Relaxed point defects in In2Te5 (C2/c)

Each is one defect in a periodic cell, named by the atoms that it adds and removes. Nearby atoms may have rearranged, and its site needn't be the most stable one. Unless it was free, the lattice is the bulk crystal's, which may come from another functional.

One Te vacancy (In36Te89), loosely relaxed in r2SCAN+rVV10:
125
Lattice="8.3196 -6.4998 0.0065 8.3196 6.4998 0.0065 1.1111 -6.4998 40.7015" pbc="T T T"
Te 5.281 -2.156 1.253
Te 13.6 0.008 1.259
Te 5.281 2.177 1.252
Te 9.579 -4.213 1.678
Te 9.579 0.119 1.673
Te 9.58 4.452 1.672
In 7.835 -6.379 2.263
In 7.834 -2.044 2.266
In 7.836 2.289 2.262
Te 12.975 -1.954 3.319
Te 4.654 0.213 3.312
Te 12.973 2.379 3.318
In 9.76 -4.213 4.568
In 9.759 0.117 4.565
In 9.761 4.452 4.564
Te 8.016 -6.385 5.146
Te 8.013 -2.052 5.148
Te 8.016 2.282 5.145
Te 4.055 -2.159 5.4
Te 12.374 0.007 5.407
Te 4.055 2.174 5.402
Te 5.892 -4.175 8.076
Te 14.209 -2.008 8.082
Te 5.888 0.157 8.075
Te 9.848 -4.02 8.488
Te 1.529 -1.855 8.484
Te 9.848 0.313 8.489
In 11.626 -1.842 8.978
In 3.305 0.324 8.972
In 11.628 2.49 8.978
Te 6.512 -6.048 10.184
Te 6.509 -1.714 10.184
Te 6.509 2.619 10.183
In 9.711 -4.007 11.381
In 1.392 -1.839 11.377
In 9.713 0.326 11.382
Te 3.17 -4.018 11.863
Te 11.49 -1.853 11.87
Te 3.169 0.315 11.865
Te 7.133 -4.172 12.29
Te 15.452 -2.006 12.296
Te 7.134 0.162 12.289
Te 8.982 -6.482 14.964
Te 8.984 -2.151 14.961
Te 8.981 2.183 14.964
Te 13.336 -4.197 15.225
Te 5.019 -2.028 15.221
Te 13.338 0.137 15.228
In 11.593 -6.359 15.813
In 3.274 -4.191 15.803
In 11.594 -2.026 15.812
Te 8.39 -8.434 17.056
Te 8.388 -4.099 17.056
Te 8.388 0.23 17.056
In 5.213 -6.358 18.105
In 13.529 -4.191 18.108
In 5.212 -2.023 18.104
Te 11.787 -6.359 18.704
Te 3.469 -4.192 18.693
Te 11.788 -2.026 18.703
Te 7.766 -6.477 19.119
Te 7.765 -2.144 19.12
Te 7.762 2.186 19.117
Te 10.085 -8.649 21.589
Te 10.075 -4.307 21.594
Te 10.079 0.039 21.589
Te 14.369 -2.273 22.019
Te 6.049 -0.108 22.025
Te 6.082 -4.434 22.059
In 12.626 -4.443 22.614
In 4.315 -2.29 22.617
In 12.637 -0.094 22.594
Te 9.451 -6.728 23.654
Te 9.459 -2.385 23.653
Te 9.441 1.954 23.665
In 14.543 -2.28 24.91
In 6.228 -0.102 24.917
In 6.242 -4.442 24.988
Te 4.467 -6.616 25.462
Te 12.795 -4.441 25.499
Te 4.482 -2.262 25.498
Te 8.829 -8.628 25.761
Te 8.895 -4.311 25.75
Te 8.839 0.049 25.768
Te 2.386 -4.491 28.435
Te 10.506 -2.333 28.465
Te 10.552 -6.809 28.565
Te 6.269 -4.714 28.567
Te 14.598 -6.789 28.875
Te 14.571 -2.586 28.862
In 7.926 -6.847 29.383
In 16.435 -4.686 29.377
In 7.911 -2.578 29.387
Te 11.468 -9.3 30.585
Te 11.177 -4.885 30.628
Te 11.198 -0.563 30.596
In 5.367 -4.585 31.407
In 6.113 -9.042 31.766
In 14.5 -6.809 31.78
Te 7.505 -6.606 32.194
Te 7.611 -2.697 32.216
Te 16.294 -4.636 32.27
Te 11.89 -6.725 32.682
Te 11.806 -2.402 32.659
Te 13.681 -8.671 35.319
Te 5.327 -6.461 35.307
Te 13.678 -4.311 35.323
Te 9.705 -8.768 35.557
Te 9.722 -4.439 35.571
Te 9.721 -0.091 35.565
In 7.953 -6.597 36.136
In 7.982 -2.275 36.143
In 7.968 -10.938 36.167
Te 4.76 -8.852 37.395
Te 13.072 -6.719 37.415
Te 4.752 -4.55 37.418
In 9.899 -8.777 38.442
In 9.903 -0.116 38.448
In 9.907 -4.448 38.45
Te 8.157 -6.609 39.032
Te 8.162 -2.277 39.038
Te 8.166 -10.944 39.055
Te 12.443 -8.653 39.484
Te 4.129 -6.492 39.478
Te 12.459 -4.322 39.465

One Te vacancy (In36Te89, charge +2), loosely relaxed in r2SCAN+rVV10:
125
Lattice="8.3196 -6.4998 0.0065 8.3196 6.4998 0.0065 1.1111 -6.4998 40.7015" pbc="T T T"
Te 5.289 -2.153 1.259
Te 13.612 0.005 1.261
Te 5.29 2.175 1.257
Te 9.593 -4.204 1.667
Te 9.591 0.126 1.666
Te 9.594 4.458 1.663
In 7.854 -6.369 2.264
In 7.851 -2.035 2.269
In 7.852 2.297 2.264
Te 12.985 -1.951 3.322
Te 4.658 0.219 3.312
Te 12.984 2.383 3.323
In 9.786 -4.194 4.56
In 9.783 0.136 4.559
In 9.783 4.47 4.558
Te 8.038 -6.368 5.141
Te 8.037 -2.036 5.147
Te 8.037 2.297 5.143
Te 4.077 -2.17 5.419
Te 12.4 0.007 5.418
Te 4.078 2.169 5.422
Te 5.904 -4.185 8.078
Te 14.222 -2.014 8.086
Te 5.901 0.151 8.079
Te 9.86 -4.035 8.481
Te 1.541 -1.869 8.474
Te 9.859 0.299 8.48
In 11.63 -1.856 8.988
In 3.311 0.31 8.983
In 11.632 2.475 8.988
Te 6.517 -6.087 10.179
Te 6.514 -1.753 10.179
Te 6.514 2.582 10.183
In 9.73 -4.021 11.373
In 1.41 -1.858 11.365
In 9.726 0.31 11.371
Te 3.182 -4.037 11.872
Te 11.501 -1.864 11.879
Te 3.18 0.298 11.875
Te 7.141 -4.187 12.281
Te 15.461 -2.021 12.291
Te 7.138 0.143 12.283
Te 8.96 -6.475 14.944
Te 8.962 -2.147 14.942
Te 8.961 2.19 14.941
Te 13.317 -4.187 15.226
Te 4.996 -2.02 15.224
Te 13.317 0.149 15.232
In 11.573 -6.348 15.812
In 3.251 -4.18 15.809
In 11.574 -2.015 15.812
Te 8.378 -8.432 17.045
Te 8.372 -4.1 17.046
Te 8.374 0.235 17.05
In 5.185 -6.364 18.104
In 13.506 -4.193 18.105
In 5.186 -2.026 18.104
Te 11.765 -6.36 18.707
Te 3.448 -4.195 18.706
Te 11.763 -2.031 18.706
Te 7.752 -6.474 19.108
Te 7.755 -2.13 19.104
Te 7.752 2.198 19.106
Te 10.095 -8.642 21.578
Te 10.079 -4.313 21.589
Te 10.083 0.035 21.594
Te 6.094 -4.422 22.015
Te 14.377 -2.268 22.005
Te 6.071 -0.092 22.01
In 12.638 -4.437 22.605
In 4.334 -2.271 22.595
In 12.653 -0.082 22.587
Te 9.485 -2.367 23.633
Te 9.462 -6.729 23.653
Te 9.45 1.972 23.669
In 6.297 -4.438 24.921
In 14.556 -2.28 24.901
In 6.251 -0.102 24.906
Te 4.511 -6.59 25.449
Te 12.812 -4.444 25.488
Te 4.518 -2.278 25.474
Te 8.847 -8.642 25.753
Te 8.925 -4.298 25.768
Te 8.859 0.062 25.771
Te 2.385 -4.473 28.434
Te 10.549 -2.29 28.468
Te 10.579 -6.851 28.605
Te 6.311 -4.694 28.56
Te 14.6 -6.779 28.87
Te 14.573 -2.569 28.851
In 7.933 -6.849 29.415
In 16.429 -4.673 29.38
In 7.95 -2.539 29.38
Te 11.413 -9.27 30.61
Te 11.174 -0.509 30.611
Te 11.182 -4.868 30.668
In 5.403 -4.556 31.351
In 6.083 -9.026 31.75
In 14.492 -6.798 31.774
Te 7.475 -6.598 32.212
Te 7.609 -2.684 32.209
Te 16.261 -4.615 32.269
Te 11.883 -6.731 32.703
Te 11.782 -2.4 32.653
Te 13.639 -8.704 35.322
Te 5.298 -6.473 35.32
Te 13.646 -4.32 35.323
Te 9.667 -8.789 35.576
Te 9.689 -4.457 35.585
Te 9.675 -0.113 35.583
In 7.93 -10.957 36.189
In 7.922 -6.615 36.161
In 7.941 -2.297 36.159
Te 4.735 -8.849 37.403
Te 13.039 -6.724 37.411
Te 4.724 -4.552 37.436
In 9.881 -8.792 38.458
In 9.894 -4.461 38.463
In 9.882 -0.128 38.467
Te 8.146 -10.956 39.075
Te 8.144 -6.619 39.054
Te 8.142 -2.294 39.053
Te 12.43 -8.662 39.494
Te 4.114 -6.509 39.493
Te 12.458 -4.348 39.463

One Te vacancy (In36Te89, charge -2), loosely relaxed in r2SCAN+rVV10:
125
Lattice="8.3196 -6.4998 0.0065 8.3196 6.4998 0.0065 1.1111 -6.4998 40.7015" pbc="T T T"
Te 5.352 -2.112 1.276
Te 13.65 0.061 1.297
Te 5.346 2.241 1.285
Te 9.613 -4.166 1.698
Te 9.626 0.17 1.716
Te 9.61 4.501 1.689
In 7.876 -6.334 2.321
In 7.882 -1.994 2.338
In 7.879 2.334 2.332
Te 4.711 -4.093 3.366
Te 13.031 -1.95 3.377
Te 4.689 0.212 3.392
In 9.842 -4.17 4.616
In 9.851 0.165 4.64
In 9.845 4.523 4.612
Te 8.071 -6.329 5.181
Te 8.094 -2.004 5.199
Te 8.104 2.336 5.193
Te 4.152 -2.068 5.43
Te 4.148 2.227 5.428
Te 12.481 0.088 5.451
Te 5.961 -4.26 8.125
Te 14.285 -2.05 8.148
Te 5.975 0.046 8.073
Te 9.953 -4.191 8.465
Te 1.636 -2.013 8.457
Te 9.895 0.157 8.469
In 11.709 -1.978 9.009
In 3.427 0.155 8.998
In 11.732 2.295 9.012
Te 6.516 -2.144 10.174
Te 6.51 2.457 10.167
In 9.616 -4.206 11.338
In 1.318 -1.985 11.327
In 9.605 0.156 11.346
Te 11.396 -2.013 11.878
Te 3.132 0.153 11.871
Te 11.399 2.31 11.885
Te 7.067 -4.258 12.221
Te 15.387 -2.058 12.208
Te 7.056 0.044 12.27
Te 8.876 -6.433 14.901
Te 8.887 -2.089 14.913
Te 8.89 2.212 14.917
Te 13.254 -4.184 15.167
Te 4.952 -2.02 15.153
Te 13.284 0.153 15.18
In 11.504 -6.357 15.722
In 3.197 -4.184 15.729
In 11.509 -1.999 15.747
Te 8.332 -8.464 16.981
Te 8.327 -4.112 16.979
Te 8.359 0.197 16.956
In 5.167 -6.359 18.032
In 13.482 -4.192 18.027
In 5.164 -2.017 18.014
Te 11.733 -6.355 18.643
Te 3.429 -4.19 18.647
Te 11.749 -2.024 18.667
Te 7.713 -6.456 19.062
Te 7.695 -2.135 19.073
Te 7.698 2.224 19.065
Te 9.956 -8.647 21.554
Te 9.958 -4.315 21.552
Te 9.957 0.021 21.552
Te 5.941 -4.425 21.968
Te 14.262 -2.253 21.974
Te 5.941 -0.088 21.962
In 4.197 -2.262 22.55
In 12.517 -4.426 22.557
In 12.513 -0.096 22.564
Te 9.336 -6.706 23.615
Te 9.336 -2.373 23.613
Te 9.335 1.962 23.614
In 6.129 -4.428 24.844
In 14.45 -2.257 24.849
In 6.134 -0.093 24.838
Te 12.707 -4.421 25.45
Te 4.387 -2.252 25.444
Te 4.383 -6.587 25.451
Te 8.729 -8.633 25.732
Te 8.728 -4.299 25.73
Te 8.731 0.031 25.73
Te 10.615 -6.648 28.42
Te 2.296 -4.481 28.414
Te 10.615 -2.315 28.421
Te 6.263 -4.657 28.849
Te 14.581 -6.823 28.854
Te 14.581 -2.492 28.855
In 8.041 -6.837 29.336
In 16.361 -4.67 29.344
In 8.04 -2.502 29.337
Te 11.24 -9.136 30.539
Te 11.242 -4.804 30.539
Te 11.242 -0.471 30.539
In 6.127 -9 31.748
In 6.125 -4.667 31.746
In 14.446 -6.833 31.753
Te 7.906 -6.82 32.234
Te 16.225 -4.653 32.242
Te 7.905 -2.487 32.234
Te 3.546 -4.478 32.65
Te 11.867 -6.645 32.657
Te 11.867 -2.311 32.657
Te 13.732 -8.615 35.34
Te 5.413 -6.447 35.334
Te 13.734 -4.281 35.341
Te 9.757 -8.727 35.621
Te 9.756 -4.395 35.617
Te 9.76 -0.062 35.61
In 8.015 -10.901 36.217
In 8.012 -6.566 36.221
In 8.013 -2.23 36.216
Te 4.802 -8.85 37.449
Te 4.798 -4.517 37.449
Te 13.119 -6.685 37.454
In 9.939 -8.739 38.517
In 1.627 -6.571 38.498
In 9.941 -4.402 38.512
Te 8.198 -10.904 39.094
Te 8.198 -6.564 39.1
Te 8.198 -2.227 39.092
Te 12.501 -8.629 39.513
Te 4.183 -6.461 39.507
Te 12.5 -4.295 39.512

One Te vacancy (In36Te89, charge -1, atomic moments summing to 0.6 μB), loosely relaxed in r2SCAN+rVV10:
125
Lattice="8.3196 -6.4998 0.0065 8.3196 6.4998 0.0065 1.1111 -6.4998 40.7015" pbc="T T T"
Te 5.28 -2.175 1.236
Te 13.6 -0.012 1.241
Te 5.279 2.154 1.235
Te 9.58 -4.239 1.664
Te 9.579 0.095 1.659
Te 9.581 4.429 1.661
In 7.835 -6.401 2.247
In 7.835 -2.068 2.246
In 7.836 2.266 2.242
Te 12.974 -1.971 3.298
Te 4.655 0.196 3.293
Te 12.971 2.364 3.298
In 9.76 -4.237 4.549
In 9.761 0.096 4.544
In 9.759 4.431 4.546
Te 8.015 -6.408 5.136
Te 8.015 -2.074 5.135
Te 8.016 2.258 5.131
Te 4.05 -2.185 5.393
Te 12.371 -0.018 5.397
Te 4.05 2.148 5.394
Te 5.881 -4.186 8.067
Te 14.2 -2.019 8.074
Te 5.882 0.147 8.068
Te 9.841 -4.022 8.485
Te 1.521 -1.856 8.478
Te 9.84 0.311 8.484
In 11.618 -1.843 8.972
In 3.3 0.323 8.965
In 11.619 2.489 8.972
Te 6.498 -6.042 10.18
Te 6.503 -1.709 10.18
Te 6.502 2.626 10.18
In 9.708 -4.007 11.382
In 1.388 -1.84 11.376
In 9.708 0.327 11.381
Te 3.167 -4.019 11.86
Te 11.487 -1.852 11.866
Te 3.166 0.314 11.859
Te 7.13 -4.184 12.29
Te 15.449 -2.015 12.297
Te 7.13 0.15 12.29
Te 9 -6.509 14.964
Te 8.999 -2.176 14.964
Te 8.998 2.157 14.962
Te 13.349 -4.223 15.239
Te 5.031 -2.056 15.225
Te 13.351 0.111 15.235
In 11.606 -6.385 15.832
In 3.286 -4.217 15.82
In 11.605 -2.05 15.83
Te 8.4 -8.447 17.07
Te 8.398 -4.114 17.069
Te 8.401 0.221 17.071
In 5.218 -6.38 18.119
In 13.534 -4.216 18.129
In 5.22 -2.049 18.116
Te 11.791 -6.39 18.715
Te 3.472 -4.218 18.701
Te 11.791 -2.05 18.713
Te 7.774 -6.499 19.129
Te 7.776 -2.164 19.127
Te 7.773 2.169 19.127
Te 10.042 -8.69 21.61
Te 10.046 -4.348 21.611
Te 10.045 0.012 21.587
Te 6.014 -4.468 22.048
Te 14.328 -2.306 22.047
Te 6.005 -0.138 22.043
In 4.264 -2.313 22.643
In 12.585 -0.135 22.631
In 12.584 -4.474 22.66
Te 9.399 -6.728 23.69
Te 9.407 -2.382 23.68
Te 9.397 1.934 23.675
In 6.214 -0.148 24.949
In 6.216 -4.483 24.987
In 14.534 -2.302 24.954
Te 4.439 -6.648 25.492
Te 12.793 -4.468 25.532
Te 4.455 -2.302 25.512
Te 8.869 -4.35 25.737
Te 8.832 -8.68 25.782
Te 8.832 -0.025 25.776
Te 10.51 -6.561 28.415
Te 2.453 -4.458 28.502
Te 10.491 -2.323 28.46
Te 6.236 -4.61 28.586
Te 14.634 -6.698 28.891
Te 14.65 -2.507 28.895
In 7.947 -6.715 29.391
In 16.506 -4.619 29.402
In 7.918 -2.507 29.421
Te 11.177 -4.65 30.442
Te 11.417 -9.06 30.636
Te 11.391 -0.342 30.686
In 5.15 -4.633 31.396
In 6.242 -8.961 31.792
In 14.494 -6.733 31.787
Te 7.587 -6.51 32.2
Te 7.496 -2.689 32.228
Te 16.348 -4.614 32.307
Te 11.85 -6.618 32.566
Te 11.93 -2.334 32.651
Te 13.682 -8.676 35.332
Te 5.343 -6.492 35.314
Te 13.679 -4.354 35.347
Te 9.733 -8.786 35.546
Te 9.749 -4.445 35.548
Te 9.748 -0.109 35.563
In 7.988 -10.955 36.134
In 7.985 -6.607 36.086
In 7.998 -2.288 36.107
Te 4.772 -8.856 37.401
Te 13.093 -6.723 37.418
Te 4.78 -4.544 37.412
In 9.908 -8.785 38.425
In 9.919 -4.453 38.426
In 9.908 -0.118 38.441
Te 8.17 -10.948 39.045
Te 8.167 -6.613 39.005
Te 8.168 -2.288 39.022
Te 12.439 -8.678 39.492
Te 4.132 -6.507 39.475
Te 12.453 -4.336 39.479

One Te vacancy (In36Te89, charge +1, atomic moments summing to 0.6 μB), relaxed in r2SCAN+rVV10:
125
Lattice="8.3196 -6.4998 0.0065 8.3196 6.4998 0.0065 1.1111 -6.4998 40.7015" pbc="T T T"
Te 5.282 -2.156 1.258
Te 13.602 0.006 1.262
Te 5.282 2.174 1.258
Te 9.582 -4.219 1.669
Te 9.581 0.114 1.668
Te 9.582 4.447 1.666
In 7.841 -6.384 2.262
In 7.841 -2.051 2.264
In 7.841 2.282 2.262
Te 12.977 -1.963 3.319
Te 4.651 0.207 3.31
Te 12.974 2.372 3.32
In 9.765 -4.22 4.561
In 9.765 0.113 4.56
In 9.764 4.445 4.56
Te 8.022 -6.391 5.143
Te 8.022 -2.056 5.145
Te 8.022 2.276 5.144
Te 4.057 -2.166 5.406
Te 12.38 0.005 5.41
Te 4.057 2.168 5.409
Te 5.889 -4.178 8.074
Te 14.209 -2.009 8.079
Te 5.889 0.156 8.074
Te 9.848 -4.025 8.483
Te 1.528 -1.859 8.476
Te 9.847 0.309 8.482
In 11.622 -1.847 8.977
In 3.303 0.319 8.972
In 11.622 2.485 8.979
Te 6.507 -6.06 10.177
Te 6.504 -1.727 10.18
Te 6.504 2.61 10.18
In 9.71 -4.01 11.377
In 1.392 -1.844 11.371
In 9.709 0.325 11.376
Te 3.167 -4.021 11.866
Te 11.483 -1.853 11.871
Te 3.165 0.313 11.866
Te 7.128 -4.179 12.285
Te 15.449 -2.01 12.294
Te 7.127 0.157 12.285
Te 8.979 -6.486 14.962
Te 8.979 -2.155 14.958
Te 8.979 2.183 14.96
Te 13.338 -4.204 15.228
Te 5.019 -2.038 15.227
Te 13.337 0.131 15.233
In 11.593 -6.367 15.81
In 3.271 -4.198 15.806
In 11.592 -2.033 15.81
Te 8.393 -8.438 17.058
Te 8.388 -4.105 17.055
Te 8.39 0.229 17.059
In 5.206 -6.367 18.107
In 13.527 -4.196 18.11
In 5.209 -2.029 18.109
Te 11.782 -6.365 18.704
Te 3.466 -4.198 18.701
Te 11.78 -2.035 18.704
Te 7.763 -6.478 19.119
Te 7.769 -2.142 19.116
Te 7.763 2.186 19.119
Te 10.099 -8.64 21.583
Te 10.083 -4.305 21.592
Te 10.088 0.047 21.584
Te 6.098 -4.421 22.033
Te 14.381 -2.259 22.008
Te 6.068 -0.095 22.019
In 12.64 -4.433 22.6
In 4.333 -2.275 22.605
In 12.65 -0.08 22.587
Te 9.484 -2.367 23.636
Te 9.466 -6.735 23.65
Te 9.45 1.958 23.663
In 6.282 -4.432 24.945
In 14.556 -2.267 24.901
In 6.239 -0.089 24.913
Te 4.497 -6.589 25.455
Te 12.805 -4.423 25.484
Te 4.51 -2.266 25.486
Te 8.844 -8.639 25.756
Te 8.925 -4.293 25.751
Te 8.853 0.059 25.764
Te 2.391 -4.475 28.408
Te 10.532 -2.322 28.423
Te 10.551 -6.807 28.537
Te 6.285 -4.697 28.524
Te 14.586 -2.577 28.847
Te 14.609 -6.779 28.863
In 7.929 -6.835 29.382
In 16.448 -4.678 29.38
In 7.935 -2.56 29.352
Te 11.44 -9.314 30.597
Te 11.192 -4.902 30.611
Te 11.173 -0.563 30.554
In 5.387 -4.565 31.326
In 6.094 -9.049 31.743
In 14.491 -6.806 31.766
Te 7.453 -6.591 32.188
Te 7.599 -2.704 32.182
Te 16.275 -4.634 32.276
Te 11.791 -2.401 32.624
Te 11.878 -6.717 32.67
Te 13.679 -8.665 35.334
Te 5.339 -6.466 35.332
Te 13.677 -4.308 35.339
Te 9.709 -8.764 35.589
Te 9.719 -4.429 35.591
Te 9.719 -0.085 35.599
In 7.965 -10.931 36.19
In 7.962 -6.592 36.162
In 7.979 -2.266 36.167
Te 4.766 -8.84 37.42
Te 13.073 -6.707 37.434
Te 4.754 -4.54 37.439
In 9.895 -8.769 38.474
In 9.907 -4.438 38.474
In 9.892 -0.106 38.484
Te 8.155 -10.933 39.08
Te 8.153 -6.596 39.057
Te 8.152 -2.275 39.062
Te 12.447 -8.653 39.499
Te 4.128 -6.49 39.496
Te 12.463 -4.323 39.48

One Te vacancy (In36Te89), relaxed in HSE06:
125
Lattice="8.3196 -6.4998 0.0065 8.3196 6.4998 0.0065 1.1111 -6.4998 40.7015" pbc="T T T"
Te 5.376 2.204 1.249
Te 5.346 -2.133 1.284
Te 13.682 0.053 1.269
Te 9.636 -4.119 1.703
Te 9.645 0.195 1.713
Te 9.638 4.537 1.68
In 7.907 -6.285 2.255
In 7.891 -1.951 2.273
In 7.911 2.372 2.267
Te 4.716 -3.964 3.323
Te 13.038 -1.778 3.301
Te 4.714 0.401 3.298
In 9.822 4.537 4.549
In 9.787 -4.12 4.582
In 9.83 0.192 4.596
Te 8.075 -6.314 5.117
Te 8.061 -1.958 5.135
Te 8.094 2.363 5.129
Te 12.408 -4.272 5.367
Te 4.103 -2.12 5.375
Te 12.442 -0.002 5.399
Te 5.806 0.332 7.999
Te 5.893 -3.938 8.064
Te 10.135 -3.642 8.443
Te 1.455 -1.732 8.409
Te 10.217 0.207 8.462
In 3.194 0.461 8.859
In 11.568 2.635 8.875
In 12.499 -1.774 9.154
Te 6.527 -1.476 9.974
Te 6.538 -5.72 10.093
Te 6.372 2.77 10.256
In 9.859 -3.772 11.257
In 1.339 -1.69 11.309
In 9.868 0.434 11.257
Te 11.458 -6.073 11.769
Te 3.163 -3.809 11.774
Te 7.199 0.489 11.995
Te 11.498 -1.676 12.093
Te 7.277 -4.03 12.178
Te 15.401 -1.91 12.247
Te 8.892 -6.463 14.924
Te 8.862 -2.128 14.933
Te 8.914 2.193 14.925
Te 13.245 -4.14 15.184
Te 4.914 -1.952 15.207
Te 13.266 0.229 15.209
In 11.514 -1.944 15.652
In 11.491 -6.279 15.766
In 3.188 -4.119 15.769
Te 8.292 -8.284 16.997
Te 8.256 -3.936 17.008
Te 8.276 0.39 17.003
In 5.098 -6.292 18.065
In 13.412 -4.1 18.053
In 5.086 -1.944 18.069
Te 11.68 -6.278 18.641
Te 3.366 -4.129 18.644
Te 11.658 -1.954 18.57
Te 7.647 -6.472 19.048
Te 7.637 2.213 19.044
Te 7.637 -2.114 19.051
Te 9.967 -8.75 21.599
Te 9.959 -4.411 21.598
Te 9.963 -0.086 21.598
Te 5.925 -4.59 21.994
Te 14.243 -2.421 21.998
Te 5.924 -0.249 21.995
In 12.505 -4.592 22.581
In 4.196 -2.429 22.575
In 12.509 -0.266 22.581
Te 9.329 -6.927 23.644
Te 9.328 -2.592 23.649
Te 9.334 1.739 23.645
In 6.126 -4.597 24.867
In 14.449 -2.433 24.872
In 6.125 -0.259 24.869
Te 4.392 -6.757 25.435
Te 12.708 -4.585 25.441
Te 4.392 -2.42 25.436
Te 8.728 -8.752 25.715
Te 8.724 -4.417 25.719
Te 8.723 -0.08 25.72
Te 10.575 -6.816 28.464
Te 2.259 -4.646 28.456
Te 10.585 -2.482 28.464
Te 6.251 -4.836 28.846
Te 14.566 -2.673 28.85
Te 6.251 -0.504 28.843
In 8.002 -7.023 29.338
In 16.326 -4.852 29.344
In 8.011 -2.686 29.331
Te 11.209 -9.361 30.54
Te 11.211 -5.034 30.542
Te 11.208 -0.695 30.54
In 14.416 -7.023 31.728
In 6.093 -4.85 31.728
In 14.406 -2.684 31.731
Te 7.848 -7.005 32.22
Te 16.165 -4.833 32.227
Te 7.854 -2.671 32.217
Te 11.848 -6.819 32.62
Te 3.523 -4.644 32.614
Te 11.838 -2.479 32.62
Te 5.39 -6.591 35.347
Te 5.389 -2.258 35.347
Te 13.705 -4.426 35.353
Te 9.728 -8.93 35.621
Te 9.727 -4.594 35.617
Te 9.728 -0.256 35.618
In 7.986 -11.102 36.183
In 7.992 -6.771 36.182
In 7.993 -2.432 36.176
Te 13.101 -6.939 37.425
Te 4.79 -4.771 37.417
Te 13.105 -2.605 37.425
In 9.925 -8.938 38.481
In 9.923 -4.601 38.477
In 9.925 -0.269 38.478
Te 8.189 -11.095 39.058
Te 8.192 -6.763 39.058
Te 8.189 -2.428 39.053
Te 12.47 -8.76 39.472
Te 4.149 -6.59 39.464
Te 12.467 -4.425 39.471

One Te vacancy (In36Te89, charge -2), relaxed in HSE06:
125
Lattice="8.3196 -6.4998 0.0065 8.3196 6.4998 0.0065 1.1111 -6.4998 40.7015" pbc="T T T"
Te 5.363 -2.108 1.295
Te 13.668 0.049 1.311
Te 5.356 2.237 1.308
Te 9.616 -4.117 1.707
Te 9.624 0.219 1.723
Te 9.611 4.548 1.695
In 7.887 -6.28 2.307
In 7.894 -1.946 2.324
In 7.887 2.385 2.33
Te 4.701 -3.944 3.382
Te 13.026 -1.807 3.384
Te 4.696 0.36 3.385
In 9.84 -4.112 4.634
In 9.84 0.219 4.647
In 9.852 4.57 4.611
Te 8.082 -6.283 5.15
Te 8.089 -1.951 5.169
Te 8.107 2.394 5.17
Te 4.151 -2.055 5.414
Te 12.468 0.086 5.425
Te 4.144 2.236 5.425
Te 5.98 0.072 8.084
Te 5.992 -4.24 8.169
Te 14.263 -2.068 8.175
Te 9.988 -4.149 8.462
Te 1.693 -1.982 8.467
Te 9.934 0.213 8.479
In 11.704 -1.936 9.028
In 3.455 0.207 8.999
In 11.773 2.337 9.033
Te 6.51 -2.195 10.174
Te 6.517 2.493 10.176
In 9.575 -4.164 11.321
In 1.323 -1.934 11.32
In 9.576 0.213 11.348
Te 11.334 -1.981 11.882
Te 3.095 0.212 11.871
Te 11.363 2.355 11.896
Te 7.034 -4.24 12.178
Te 15.405 -2.066 12.194
Te 7.051 0.062 12.263
Te 8.886 -6.432 14.934
Te 8.886 -2.071 14.937
Te 8.878 2.212 14.927
Te 13.245 -4.124 15.196
Te 4.942 -1.971 15.182
Te 13.267 0.202 15.217
In 11.513 -6.3 15.715
In 3.182 -4.128 15.718
In 11.502 -1.947 15.755
Te 8.325 -8.325 16.974
Te 8.334 -3.964 16.968
Te 8.334 0.337 16.969
In 13.468 -4.133 18.036
In 5.142 -1.966 18.026
In 5.152 -6.294 18.051
Te 11.734 -6.302 18.64
Te 3.418 -4.135 18.645
Te 11.748 -1.968 18.672
Te 7.68 2.218 19.047
Te 7.69 -6.47 19.051
Te 7.668 -2.136 19.06
Te 9.98 -8.664 21.599
Te 9.98 -4.332 21.599
Te 9.977 0.007 21.598
Te 5.961 -4.468 21.99
Te 14.282 -2.293 21.998
Te 5.96 -0.13 21.989
In 4.224 -2.307 22.545
In 12.544 -4.466 22.551
In 12.537 -0.138 22.555
Te 9.356 -6.824 23.634
Te 9.349 -2.491 23.631
Te 9.35 1.847 23.633
In 6.133 -4.467 24.85
In 6.132 -0.129 24.85
In 14.452 -2.292 24.858
Te 4.398 -6.621 25.434
Te 12.721 -4.454 25.436
Te 4.402 -2.29 25.429
Te 8.725 -8.635 25.728
Te 8.725 -4.302 25.724
Te 8.724 0.03 25.724
Te 10.596 -6.687 28.444
Te 2.281 -4.52 28.438
Te 10.599 -2.357 28.444
Te 6.265 -4.703 28.853
Te 14.588 -2.538 28.859
Te 6.27 -0.37 28.852
In 8.027 -6.884 29.328
In 16.351 -4.718 29.334
In 8.029 -2.555 29.325
Te 11.244 -9.256 30.533
Te 11.245 -4.926 30.53
Te 11.244 -0.594 30.53
In 6.133 -9.054 31.738
In 14.457 -6.885 31.744
In 6.132 -4.718 31.741
Te 7.894 -6.869 32.211
Te 16.218 -4.701 32.218
Te 7.896 -2.537 32.21
Te 11.885 -6.686 32.62
Te 3.561 -4.518 32.614
Te 11.882 -2.353 32.621
Te 13.743 -8.615 35.341
Te 5.423 -6.449 35.336
Te 13.744 -4.28 35.343
Te 9.747 -8.757 35.63
Te 9.748 -4.428 35.631
Te 9.744 -0.092 35.625
In 8.016 -10.931 36.212
In 8.013 -6.599 36.215
In 8.016 -2.27 36.211
Te 13.118 -6.798 37.435
Te 4.797 -4.629 37.429
Te 13.118 -2.464 37.436
In 9.93 -8.77 38.514
In 9.927 -4.44 38.517
In 9.925 -0.105 38.51
Te 8.19 -10.93 39.07
Te 8.19 -6.6 39.074
Te 8.19 -2.266 39.07
Te 12.493 -8.639 39.467
Te 4.168 -6.47 39.46
Te 12.493 -4.306 39.467
